Relaxed point defects in Zn3Ta2O8 (C2/c)

Each is one defect in a periodic cell, named by the atoms that it adds and removes. Nearby atoms may have rearranged, and its site needn't be the most stable one. Unless it was free, the lattice is the bulk crystal's, which may come from another functional.

One interstitial Au atom (AuO64Ta16Zn24, charge +3), loosely relaxed in r2SCAN:
105
Lattice="-4.6873 0 -8.5347 8.8647 -8.4108 -0.0036 -8.8647 -8.4108 0.0036" pbc="T T T"
Zn -10.526 -8.277 -8.472
Zn -3.379 -12.747 -8.374
Zn -6.139 -4.008 -8.435
O -0.093 -7.361 -7.764
O -0.339 -11.793 -7.659
O -9.016 -7.298 -7.734
O -4.564 -3.115 -7.728
O -4.695 -16.04 -7.585
O -8.825 -11.723 -7.573
O -4.848 -7.58 -7.61
O -4.747 -11.47 -7.544
Au -6.764 -11.678 -7.434
Ta -4.436 -9.519 -7.441
Ta -0.102 -5.542 -7.447
Ta -8.966 -5.423 -7.449
Ta -4.436 -1.268 -7.365
O -7.003 -13.675 -7.308
O -6.66 -9.653 -7.313
O 2.288 -9.576 -7.305
O -11.401 -9.546 -7.279
O -2.573 -9.472 -7.32
O -7.079 -5.256 -7.274
O -2.08 -5.171 -7.334
O -2.216 -13.785 -7.25
Zn -1.223 -10.61 -6.454
Zn -10.026 -10.599 -6.367
Zn -5.764 -6.369 -6.376
Zn 3.206 -6.434 -6.412
O -0.437 -13.746 -5.481
O 4.04 -9.614 -5.452
O -4.868 -9.449 -5.502
O 0.003 -9.415 -5.533
O -0.363 -5.396 -5.502
O -4.423 -5.192 -5.541
O -4.401 -13.679 -5.449
Ta 1.896 -9.595 -5.381
O -8.78 -9.411 -5.448
Ta -2.539 -5.287 -5.362
Ta -2.503 -13.894 -5.307
O -2.324 -11.734 -5.249
O 2.201 -7.561 -5.163
O -2.441 -7.18 -5.213
O 1.955 -11.464 -5.082
Ta -6.91 -9.542 -5.119
O -6.696 -7.507 -5.082
O -2.161 -3.305 -5.136
O -2.467 -15.74 -5.014
O -6.916 -11.421 -4.798
Zn -0.865 -8.026 -4.479
Zn 0.662 -12.737 -4.294
Zn -5.401 -12.52 -4.291
Zn -3.783 -8.345 -4.345
Zn -5.361 -3.96 -4.341
Zn 5.105 -8.676 -4.163
Zn -9.776 -8.23 -4.249
Zn 0.62 -4.472 -4.123
O -2.238 -9.321 -3.597
Ta -2.315 -11.14 -3.431
O 1.971 -9.281 -3.376
O 2.197 -5.382 -3.441
O -6.697 -5.235 -3.427
O -2.417 -5.055 -3.396
O -2.196 -1.136 -3.403
O -2.365 -13.466 -3.315
O -6.826 -9.21 -3.238
Ta 2.279 -7.256 -3.171
O -0.38 -11.569 -3.066
O -4.313 -11.389 -3.138
Ta -6.59 -7.083 -3.112
Ta -2.138 -3.001 -3.105
O 4.168 -7.422 -2.992
O -8.7 -7.263 -2.981
O -4.698 -7.281 -3.033
O 0.144 -7.247 -3.043
O -4.284 -3.084 -3.023
O -0.257 -3.209 -2.93
Zn 0.997 -10.427 -2.156
Zn -3.415 -14.685 -2.122
Zn -7.783 -10.473 -2.083
Zn -3.368 -6.177 -2.115
Zn -1.194 -12.914 -1.711
O -2.492 -11.457 -1.461
Ta -4.554 -11.44 -1.177
O -2.097 -7.384 -1.241
O 6.817 -7.379 -1.22
O -6.903 -7.294 -1.187
O 1.914 -7.307 -1.215
O 2.428 -3.208 -1.221
O -2.532 -3.092 -1.193
O 2.248 -11.568 -1.129
Ta 4.161 -11.475 -1.104
Ta -0.211 -7.219 -1.115
Ta -0.137 -15.776 -1.027
O 0.062 -9.29 -0.863
O -4.4 -5.084 -0.891
O 4.543 -5.05 -0.865
O 4.335 -9.601 -0.815
O 0.112 -0.924 -0.848
O -0.005 -13.863 -0.695
O -4.512 -9.613 -0.75
O -0.14 -5.374 -0.749
Zn 5.921 -8.741 -0.129
Zn 3.064 -8.296 -0.059
Zn 1.39 -4.409 -0.086
Zn -3.031 -8.566 -0.029

One interstitial Au atom (AuO64Ta16Zn24, charge +1), loosely relaxed in r2SCAN:
105
Lattice="-4.6873 0 -8.5347 8.8647 -8.4108 -0.0036 -8.8647 -8.4108 0.0036" pbc="T T T"
Zn 1.09 -8.636 -8.525
Zn -10.546 -8.178 -8.463
Zn -1.749 -8.188 -8.496
Zn -6.092 -3.981 -8.479
O -4.69 -11.197 -8.305
O -0.193 -7.286 -7.762
O -4.786 -15.979 -7.656
O -9.209 -11.764 -7.653
O -4.798 -7.469 -7.695
O -8.964 -7.289 -7.732
O -4.547 -3.06 -7.75
O -0.354 -11.797 -7.645
Ta -4.563 -9.43 -7.518
Ta -8.894 -5.424 -7.454
Ta -0.085 -5.415 -7.482
O -7.047 -13.721 -7.385
Ta -4.487 -1.204 -7.417
O -2.139 -13.91 -7.282
O 2.243 -9.567 -7.305
O -6.643 -9.506 -7.295
O -11.464 -9.42 -7.268
O -2.659 -9.429 -7.292
O -2.21 -5.345 -7.328
O -7.017 -5.224 -7.297
Au -4.446 -12.343 -6.711
Zn -1.347 -10.618 -6.452
Zn 3.075 -6.472 -6.412
Zn -5.753 -6.393 -6.38
Zn -1.306 -2.216 -6.406
O -0.01 -9.479 -5.555
O -0.364 -13.787 -5.467
O 4.011 -9.57 -5.488
O -8.849 -9.487 -5.507
O -4.857 -9.506 -5.54
O -0.422 -5.343 -5.536
O -4.44 -5.241 -5.501
Ta -2.546 -5.405 -5.383
Ta -2.374 -13.915 -5.294
O -4.4 -13.817 -5.303
Ta -6.957 -9.631 -5.343
Ta 1.873 -9.638 -5.347
O -2.21 -11.808 -5.161
O -6.72 -7.551 -5.154
O 2.14 -7.597 -5.165
O -2.273 -3.356 -5.16
O 1.968 -11.503 -5.05
O -2.468 -7.274 -5.084
O -2.427 -15.755 -4.99
O -6.904 -11.493 -5.003
Zn -0.919 -8.222 -4.38
Zn -3.757 -8.602 -4.254
Zn -9.773 -8.332 -4.272
Zn -5.358 -4.011 -4.302
Zn 0.675 -12.78 -4.185
Zn 5.09 -8.661 -4.19
Zn 0.624 -4.431 -4.222
Zn -5.439 -12.472 -4.128
O -2.22 -9.54 -3.525
O -6.67 -5.355 -3.464
O 2.148 -5.39 -3.489
O -6.831 -9.274 -3.365
O 1.947 -9.294 -3.358
O -2.433 -5.08 -3.389
O -2.239 -1.172 -3.447
O -2.379 -13.503 -3.347
Ta -2.164 -11.396 -3.209
Ta 2.264 -7.261 -3.178
Ta -6.59 -7.228 -3.197
Ta -2.165 -3.047 -3.175
O 0.121 -7.221 -3.108
O -0.279 -11.582 -3.002
O -4.264 -11.47 -3.047
O -8.698 -7.362 -3.018
O -4.704 -7.397 -3.045
O 4.155 -7.408 -3.032
O -0.272 -3.182 -3.021
O -4.281 -3.072 -3.03
Zn -7.807 -10.446 -2.153
Zn -3.427 -6.204 -2.161
Zn -3.427 -14.634 -2.147
Zn 1.021 -10.473 -2.022
O 2.361 -11.73 -1.286
O -2.533 -11.446 -1.259
O -2.128 -7.359 -1.266
O 1.908 -7.213 -1.252
O 2.361 -3.195 -1.283
O 6.714 -7.432 -1.241
O -6.904 -7.126 -1.191
Ta -0.245 -7.135 -1.195
O -2.536 -3.103 -1.219
Ta -0.276 -15.717 -1.109
Ta -4.619 -11.394 -1.076
Ta 4.232 -11.419 -1.084
O 0.087 -9.109 -0.982
O -0.095 -13.829 -0.899
O -4.407 -5.107 -0.886
O 4.5 -5.058 -0.919
O 0.14 -0.867 -0.897
O 4.233 -9.561 -0.767
O -4.592 -9.526 -0.788
O -0.138 -5.278 -0.844
Zn 1.796 -13.455 -0.53
Zn -1.43 -12.581 -0.206
Zn -3.031 -8.61 -0.07
Zn 1.416 -4.406 -0.084

One interstitial Au atom (AuO64Ta16Zn24, charge -1), loosely relaxed in r2SCAN:
105
Lattice="-4.6873 0 -8.5347 8.8647 -8.4108 -0.0036 -8.8647 -8.4108 0.0036" pbc="T T T"
Zn -1.779 -8.265 -8.486
Zn -10.566 -8.236 -8.523
O -4.472 -11.421 -7.907
O -9.059 -7.254 -7.766
O -0.257 -7.347 -7.764
O -4.599 -3.07 -7.78
O -4.716 -15.993 -7.674
O -9.254 -11.821 -7.667
O -0.372 -11.751 -7.657
O -4.655 -7.498 -7.682
Ta -4.565 -9.59 -7.46
O 1.795 -5.637 -7.549
Ta -0.111 -5.492 -7.501
Ta -8.941 -5.392 -7.461
Ta -4.474 -1.203 -7.488
O 2.25 -9.523 -7.356
O -2.198 -13.75 -7.302
O -11.446 -9.477 -7.297
O -2.218 -5.389 -7.332
O -7.043 -5.252 -7.347
O -2.659 -9.413 -7.226
O -6.562 -9.284 -7.242
Zn -5.728 -6.426 -6.454
Au -6.899 -11.917 -6.393
Zn -1.349 -10.604 -6.423
Zn 3.172 -6.453 -6.422
Zn -1.227 -2.186 -6.391
O -4.434 -5.214 -5.56
O -4.417 -13.729 -5.46
O -0.4 -13.739 -5.521
O 4.031 -9.563 -5.542
O -8.792 -9.433 -5.483
O -0.008 -9.448 -5.55
O -0.417 -5.376 -5.525
Ta -2.526 -13.83 -5.354
O -4.835 -9.566 -5.449
Ta 1.885 -9.609 -5.414
Ta -2.543 -5.396 -5.378
O -2.287 -11.771 -5.18
O 1.963 -11.478 -5.153
Ta -6.895 -9.573 -5.17
O 2.18 -7.585 -5.19
O -2.241 -3.347 -5.186
O -2.414 -15.7 -5.075
O -6.641 -7.493 -5.122
O -2.464 -7.258 -5.052
Zn -5.355 -3.961 -4.383
Zn 0.653 -12.761 -4.26
Zn -5.428 -12.413 -4.326
Zn 5.134 -8.613 -4.286
Zn -9.728 -8.193 -4.309
Zn -0.928 -8.219 -4.344
Zn -3.76 -8.554 -4.224
Zn 0.617 -4.424 -4.153
O -7.007 -11.203 -3.993
O -2.238 -9.54 -3.51
O 2.185 -5.414 -3.504
O -6.663 -5.212 -3.487
O -2.188 -1.126 -3.525
O -2.393 -13.484 -3.383
O 1.985 -9.304 -3.421
O -2.477 -5.049 -3.405
Ta -2.184 -11.408 -3.214
O -6.858 -9.016 -3.248
Ta 2.296 -7.26 -3.207
Ta -2.203 -2.995 -3.196
O 4.193 -7.415 -3.061
O 0.151 -7.289 -3.065
O -8.707 -7.16 -3.051
Ta -6.532 -7.075 -3.143
O -4.309 -3.038 -3.062
O -0.284 -11.564 -3.05
O -4.269 -11.516 -3.043
O -4.65 -7.3 -3.022
O -0.391 -3.296 -2.877
Zn -3.376 -14.639 -2.164
Zn -7.774 -10.486 -2.229
Zn 1.011 -10.407 -2.138
Zn -3.353 -6.171 -2.106
O 2.334 -11.578 -1.293
O -2.503 -11.478 -1.262
O 6.786 -7.431 -1.289
O 1.93 -7.301 -1.273
O -2.082 -7.362 -1.231
O -6.911 -7.169 -1.208
O 2.36 -3.178 -1.184
O -2.561 -3.047 -1.232
Ta -0.186 -15.661 -1.132
Ta -4.626 -11.431 -1.1
Ta 4.217 -11.403 -1.105
Ta -0.183 -7.199 -1.113
O 0.047 -9.246 -0.912
O 4.497 -5.092 -0.932
O -4.385 -5.046 -0.904
O 0.15 -0.862 -0.947
O -0.083 -13.785 -0.81
O -4.537 -9.558 -0.773
O 4.267 -9.543 -0.796
O -0.125 -5.33 -0.818
Zn 1.459 -12.838 -0.092
Zn -1.354 -12.493 -0.118
Zn 5.799 -8.589 -0.06
Zn -3.043 -8.565 -0.011
Zn 1.397 -4.403 -0.04
Zn -1.434 -4.003 -0.01

One interstitial Au atom (AuO64Ta16Zn24, charge -3), loosely relaxed in r2SCAN:
105
Lattice="-4.6873 0 -8.5347 8.8647 -8.4108 -0.0036 -8.8647 -8.4108 0.0036" pbc="T T T"
Zn -6.024 -12.443 -8.505
Zn -10.545 -8.177 -8.465
Zn -1.729 -8.219 -8.461
Zn -6.101 -3.984 -8.533
O -4.78 -16 -7.666
O -4.791 -7.491 -7.679
O -0.178 -7.279 -7.742
O -9.02 -7.222 -7.749
O -4.583 -3.069 -7.696
O -9.137 -11.765 -7.648
O -0.333 -11.734 -7.645
Ta -4.611 -9.596 -7.527
Ta -0.052 -5.406 -7.467
O -7.02 -13.754 -7.365
O -2.137 -13.78 -7.362
O -6.663 -9.428 -7.418
Ta -8.9 -5.361 -7.405
Ta -4.477 -1.199 -7.427
O 2.242 -9.559 -7.286
O -11.444 -9.467 -7.297
O -2.65 -9.451 -7.317
O -2.173 -5.305 -7.306
O -6.996 -5.204 -7.283
Zn -10.047 -10.571 -6.403
Zn -1.334 -10.564 -6.442
Zn -5.741 -6.448 -6.356
Zn 3.166 -6.399 -6.373
Au -4.562 -12.056 -6.329
O -8.688 -9.518 -5.566
O -0.386 -13.693 -5.506
O 0.023 -9.469 -5.517
O 4.04 -9.488 -5.489
O -4.772 -9.171 -5.529
O -4.396 -5.262 -5.479
O -0.371 -5.306 -5.518
Ta -2.611 -13.796 -5.408
Ta -6.715 -9.789 -5.438
Ta 1.92 -9.605 -5.323
Ta -2.495 -5.362 -5.349
O -2.183 -15.684 -5.243
O -6.783 -7.573 -5.168
O -2.226 -3.305 -5.206
O -2.124 -11.757 -5.128
O 2.114 -7.587 -5.111
O -4.376 -14.611 -4.986
O 2.022 -11.475 -5.022
O -2.337 -7.218 -5.028
O -6.982 -11.545 -4.804
Zn -9.59 -8.222 -4.511
Zn 5.164 -8.264 -4.402
Zn -0.859 -8.251 -4.283
Zn -5.356 -4.061 -4.258
Zn 0.679 -12.784 -4.21
Zn -3.672 -8.474 -4.191
Zn -5.341 -12.676 -4.131
Zn 0.624 -4.473 -4.091
O -2.234 -1.043 -3.594
O -2.214 -9.541 -3.468
O -6.677 -5.382 -3.515
O -2.449 -13.474 -3.395
O -6.704 -9.291 -3.384
O 2.175 -5.417 -3.357
O -2.374 -4.988 -3.401
O 1.924 -9.308 -3.315
Ta -2.146 -11.425 -3.178
Ta -6.59 -7.28 -3.233
Ta -2.161 -2.872 -3.247
Ta 2.306 -7.307 -3.107
O 0.152 -7.196 -3.052
O -4.226 -3.055 -3.069
O -0.261 -11.596 -3.01
O -4.261 -11.473 -3.009
O -8.695 -7.351 -3.043
O -4.681 -7.293 -3.022
O -0.288 -3.126 -2.994
O 4.159 -7.548 -2.8
Zn -7.757 -10.403 -2.209
Zn -3.406 -6.089 -2.19
Zn -3.39 -14.635 -2.143
Zn 0.97 -10.468 -1.96
O 2.47 -11.685 -1.421
O -2.135 -7.237 -1.288
O -2.471 -2.981 -1.261
O -2.491 -11.521 -1.221
O 6.771 -7.412 -1.24
O -6.932 -7.306 -1.248
O 1.899 -7.249 -1.192
O 2.379 -3.15 -1.222
Ta -0.191 -15.69 -1.118
Ta -4.585 -11.384 -1.074
Ta 4.298 -11.4 -1.1
Ta -0.238 -7.14 -1.113
O -0.06 -9.088 -1.012
O 4.499 -5.068 -0.906
O -4.282 -5.01 -0.871
O 0.113 -0.907 -0.894
O -0.09 -13.829 -0.833
O -4.544 -9.517 -0.788
O -0.093 -5.248 -0.815
O 4.291 -9.547 -0.728
Zn 1.503 -12.891 -0.174
O 0.289 -11.266 -0.082
Zn -3.045 -8.465 -0.082
Zn 5.83 -8.599 -0.007
Zn 1.428 -4.357 -0.035

One interstitial Au atom (AuO64Ta16Zn24, charge -2, atomic moments summing to 0.7 μB), loosely relaxed in r2SCAN:
105
Lattice="-4.6873 0 -8.5347 8.8647 -8.4108 -0.0036 -8.8647 -8.4108 0.0036" pbc="T T T"
Zn 1.105 -8.415 -8.494
Zn -10.575 -8.244 -8.53
Zn -1.794 -8.193 -8.366
O -4.474 -11.497 -7.937
O -9.075 -7.246 -7.775
O 1.854 -5.917 -7.754
O -4.597 -3.066 -7.788
O -4.695 -15.99 -7.697
O -9.348 -11.768 -7.692
O -4.672 -7.546 -7.66
O -0.288 -7.281 -7.658
O -0.36 -11.737 -7.632
Ta -8.946 -5.385 -7.466
Ta -4.49 -1.196 -7.495
Ta -4.624 -9.691 -7.426
Ta 0.001 -5.381 -7.436
O -2.204 -13.736 -7.301
O -11.464 -9.464 -7.298
O -2.695 -9.458 -7.25
O 2.248 -9.493 -7.343
O -6.616 -9.274 -7.271
O -7.046 -5.258 -7.343
O -2.199 -5.345 -7.322
Zn -5.722 -6.44 -6.451
Au -6.949 -11.995 -6.447
Zn -1.364 -10.589 -6.416
Zn 3.16 -6.443 -6.433
Zn -1.258 -2.162 -6.377
O -4.426 -13.735 -5.452
O -0.408 -13.728 -5.518
O 4.035 -9.552 -5.539
O -0.001 -9.452 -5.535
O -8.813 -9.443 -5.486
O -0.442 -5.383 -5.475
O -4.449 -5.212 -5.546
Ta -2.529 -13.819 -5.351
Ta 1.894 -9.603 -5.399
O -4.804 -9.508 -5.434
Ta -2.549 -5.383 -5.403
O -2.299 -11.763 -5.176
Ta -6.884 -9.598 -5.23
O 2.191 -7.581 -5.164
O -2.258 -3.338 -5.18
O -2.417 -15.69 -5.07
O 1.984 -11.472 -5.142
O -6.657 -7.508 -5.135
O -2.452 -7.246 -5.066
Zn -0.913 -8.188 -4.355
Zn 0.666 -12.758 -4.264
Zn -5.437 -12.444 -4.313
Zn 5.128 -8.598 -4.275
Zn -9.734 -8.205 -4.33
Zn -5.35 -3.968 -4.331
Zn -3.741 -8.514 -4.214
O -7.026 -11.243 -4.096
Zn 0.594 -4.452 -4.126
O -2.224 -9.524 -3.504
O 2.176 -5.417 -3.469
O -6.667 -5.235 -3.491
O -2.199 -1.133 -3.542
O -2.395 -13.478 -3.379
O 1.992 -9.311 -3.403
O -2.481 -5.031 -3.409
O -6.773 -9.059 -3.261
Ta -2.181 -11.392 -3.208
Ta 2.294 -7.27 -3.176
Ta -6.531 -7.113 -3.159
Ta -2.207 -2.995 -3.191
O -0.278 -11.558 -3.065
O -4.273 -11.517 -3.062
O -8.685 -7.216 -3.071
O 4.193 -7.404 -3.044
O -4.638 -7.266 -3.014
O 0.16 -7.306 -3.042
O -4.305 -3.004 -3.035
O -0.384 -3.278 -2.868
Zn -7.763 -10.468 -2.275
Zn -3.377 -14.625 -2.138
Zn 1.008 -10.411 -2.109
Zn -3.356 -6.128 -2.098
O 6.794 -7.491 -1.389
O 2.367 -11.557 -1.287
O -2.5 -11.468 -1.268
Ta -0.196 -15.683 -1.155
O -2.08 -7.329 -1.243
O 1.933 -7.325 -1.245
O -6.909 -7.188 -1.224
O 2.35 -3.181 -1.249
O -2.549 -3.058 -1.219
Ta -4.632 -11.423 -1.114
Ta 4.245 -11.335 -1.064
Ta -0.176 -7.24 -1.076
O 0.16 -0.876 -0.958
O -0.06 -13.798 -0.896
O 0.01 -9.274 -0.901
O 4.531 -5.056 -0.906
O -4.388 -5.019 -0.888
O -4.542 -9.542 -0.806
O -0.097 -5.36 -0.785
O 4.299 -9.493 -0.727
Zn 1.477 -12.867 -0.149
Zn -1.392 -12.599 -0.137
Zn -3.056 -8.532 -0.053
Zn 1.424 -4.387 -0.056
Zn -1.412 -4.033 -0.016

One interstitial Au atom (AuO64Ta16Zn24, atomic moments summing to 0.8 μB), loosely relaxed in r2SCAN:
105
Lattice="-4.6873 0 -8.5347 8.8647 -8.4108 -0.0036 -8.8647 -8.4108 0.0036" pbc="T T T"
Zn -1.74 -8.278 -8.514
Zn -10.559 -8.224 -8.497
O -4.522 -11.451 -7.867
O -9.041 -7.257 -7.752
O -0.216 -7.339 -7.782
O -4.585 -3.076 -7.781
O -4.732 -15.993 -7.669
O -9.233 -11.792 -7.664
O -0.36 -11.755 -7.657
O -4.699 -7.518 -7.67
O -7.065 -13.928 -7.488
Ta -4.54 -9.598 -7.468
Ta -0.149 -5.488 -7.512
Ta -8.935 -5.393 -7.452
Ta -4.477 -1.211 -7.484
O 2.251 -9.541 -7.351
O -2.195 -13.754 -7.302
O -11.451 -9.472 -7.294
O -6.59 -9.357 -7.262
O -2.642 -9.435 -7.263
O -2.212 -5.362 -7.334
O -7.04 -5.242 -7.332
Au -6.922 -11.931 -6.369
Zn -1.329 -10.611 -6.418
Zn 3.167 -6.466 -6.419
Zn -5.716 -6.396 -6.445
Zn -1.242 -2.181 -6.388
O -4.432 -13.703 -5.478
O -0.411 -13.745 -5.51
O -4.84 -9.551 -5.476
O 4.024 -9.564 -5.536
O -8.81 -9.417 -5.487
O -0.008 -9.439 -5.548
O -0.416 -5.378 -5.529
O -4.43 -5.207 -5.542
Ta -2.533 -13.825 -5.359
Ta 1.884 -9.613 -5.413
Ta -2.544 -5.39 -5.364
O -2.287 -11.765 -5.183
Ta -6.909 -9.5 -5.22
O 2.171 -7.582 -5.185
O -2.235 -3.342 -5.174
O -2.441 -15.694 -5.068
O 1.95 -11.479 -5.124
O -6.656 -7.479 -5.126
O -2.469 -7.255 -5.066
Zn -5.362 -3.959 -4.368
Zn -5.387 -12.48 -4.255
Zn 5.117 -8.614 -4.275
Zn -9.756 -8.182 -4.308
Zn -0.929 -8.205 -4.348
Zn 0.652 -12.782 -4.243
O -6.974 -11.234 -4.219
Zn -3.763 -8.562 -4.226
Zn 0.562 -4.514 -4.082
O -2.233 -9.533 -3.515
O 2.18 -5.406 -3.49
O -6.657 -5.231 -3.47
O -2.201 -1.119 -3.509
O -2.416 -13.473 -3.386
O 1.986 -9.298 -3.413
O -2.438 -5.05 -3.398
O -6.833 -9.064 -3.263
Ta -2.18 -11.399 -3.222
Ta 2.291 -7.273 -3.198
Ta -2.192 -2.984 -3.188
O 4.185 -7.404 -3.053
O 0.148 -7.274 -3.062
Ta -6.54 -7.088 -3.122
O -4.291 -3.053 -3.058
O -0.285 -11.571 -3.041
O -4.27 -11.485 -3.042
O -4.656 -7.305 -3.032
O -8.698 -7.197 -3.044
O -0.345 -3.247 -2.905
Zn -3.381 -14.633 -2.16
Zn -7.767 -10.464 -2.242
Zn 1.017 -10.415 -2.143
Zn -3.357 -6.171 -2.117
O 2.335 -11.577 -1.274
O -2.51 -11.47 -1.263
O 6.781 -7.408 -1.275
O 1.927 -7.304 -1.264
O -2.085 -7.364 -1.24
O -6.909 -7.181 -1.199
O 2.362 -3.179 -1.238
O -2.544 -3.05 -1.232
Ta -0.191 -15.665 -1.121
Ta -4.619 -11.407 -1.097
Ta 4.221 -11.418 -1.104
Ta -0.191 -7.205 -1.108
O 0.055 -9.255 -0.911
O -4.376 -5.053 -0.899
O 4.49 -5.081 -0.929
O 0.147 -0.862 -0.94
O -0.078 -13.788 -0.819
O 4.285 -9.551 -0.808
O -4.547 -9.541 -0.781
O -0.122 -5.336 -0.818
Zn -1.356 -12.494 -0.151
Zn 1.454 -12.842 -0.084
Zn 5.825 -8.618 -0.079
Zn 1.403 -4.394 -0.069
Zn -3.04 -8.562 -0.026
Zn -1.429 -4.004 0

One interstitial Au atom (AuO64Ta16Zn24, charge +2, atomic moments summing to 0.9 μB), loosely relaxed in r2SCAN:
105
Lattice="-4.6873 0 -8.5347 8.8647 -8.4108 -0.0036 -8.8647 -8.4108 0.0036" pbc="T T T"
Zn -10.525 -8.191 -8.462
Zn -6.11 -3.993 -8.518
O -0.147 -7.431 -7.827
O -8.987 -7.253 -7.75
O -4.559 -3.077 -7.778
O -0.322 -11.747 -7.677
O -4.637 -11.456 -7.74
O -4.735 -7.51 -7.68
O -4.805 -15.981 -7.649
O -9.32 -11.808 -7.645
Ta -4.488 -9.583 -7.478
Ta -0.253 -5.621 -7.549
Ta -4.514 -1.207 -7.48
Ta -8.919 -5.384 -7.44
O -2.235 -5.409 -7.359
O -7.134 -13.668 -7.326
O -2.181 -13.72 -7.308
O 2.241 -9.589 -7.346
O -2.599 -9.484 -7.338
O -11.488 -9.404 -7.292
O -6.599 -9.419 -7.265
O -7.024 -5.219 -7.319
Zn -5.695 -6.355 -6.455
Zn -1.295 -10.626 -6.415
Zn 3.11 -6.411 -6.422
Au -7.786 -11.711 -6.322
Zn -1.393 -2.088 -6.322
O -0.446 -5.483 -5.563
O -4.441 -13.68 -5.518
O -0.403 -13.744 -5.501
O 4.015 -9.567 -5.526
O -8.774 -9.405 -5.504
O -4.787 -9.358 -5.525
O -0.009 -9.436 -5.533
O -4.428 -5.218 -5.514
Ta -2.539 -13.805 -5.372
Ta 1.878 -9.615 -5.405
Ta -2.553 -5.415 -5.355
Ta -6.818 -9.323 -5.261
O -2.262 -11.754 -5.162
O 2.168 -7.574 -5.191
O -2.257 -3.372 -5.18
O -2.413 -15.675 -5.075
O 1.95 -11.473 -5.073
O -6.659 -7.381 -5.094
O -2.477 -7.271 -5.043
O -6.556 -11.239 -4.834
Zn -5.357 -3.957 -4.359
Zn 5.16 -8.611 -4.323
Zn -9.734 -8.15 -4.298
Zn -0.913 -8.205 -4.331
Zn 0.678 -12.818 -4.222
Zn -5.343 -12.568 -4.192
Zn -3.724 -8.566 -4.146
Zn 0.267 -5.048 -3.748
O -2.155 -1.134 -3.551
O -2.192 -9.539 -3.464
O 2.177 -5.394 -3.495
O -2.449 -13.459 -3.388
O 1.951 -9.26 -3.4
O -6.626 -5.235 -3.397
O -2.307 -5.084 -3.395
O -6.821 -9.136 -3.298
Ta -2.135 -11.41 -3.198
Ta 2.354 -7.277 -3.216
Ta -2.131 -2.985 -3.194
O -4.272 -11.436 -3.052
O 4.228 -7.402 -3.08
Ta -6.54 -7.078 -3.057
O 0.132 -7.11 -3.105
O -0.235 -3.266 -3.061
O -4.223 -3.12 -3.068
O -0.26 -11.602 -3.012
O -4.661 -7.328 -2.975
O -8.67 -7.208 -3.02
Zn -3.36 -14.632 -2.156
Zn -7.819 -10.436 -2.215
Zn 1.035 -10.426 -2.145
Zn -3.319 -6.17 -2.133
O -2.058 -7.385 -1.264
O 6.784 -7.391 -1.262
O 1.935 -7.324 -1.291
O 2.353 -3.179 -1.277
O -2.479 -3.033 -1.258
O 2.338 -11.574 -1.241
O -2.532 -11.506 -1.235
Ta -4.628 -11.397 -1.155
O -6.922 -7.187 -1.155
Ta -0.19 -15.626 -1.084
Ta 4.231 -11.469 -1.129
Ta -0.176 -7.204 -1.099
O 4.329 -9.585 -0.911
O 0.076 -9.253 -0.915
O -4.325 -5.065 -0.905
O 4.468 -5.096 -0.918
O 0.114 -0.852 -0.929
O -0.114 -13.76 -0.76
O -4.546 -9.56 -0.753
O -0.113 -5.328 -0.848
Zn 5.892 -8.737 -0.176
Zn -3.013 -8.571 -0.057
Zn 3.001 -8.371 -0.092
Zn 1.403 -4.378 -0.083
Zn 1.4 -12.779 -0.022
Zn -1.403 -12.463 -0.042
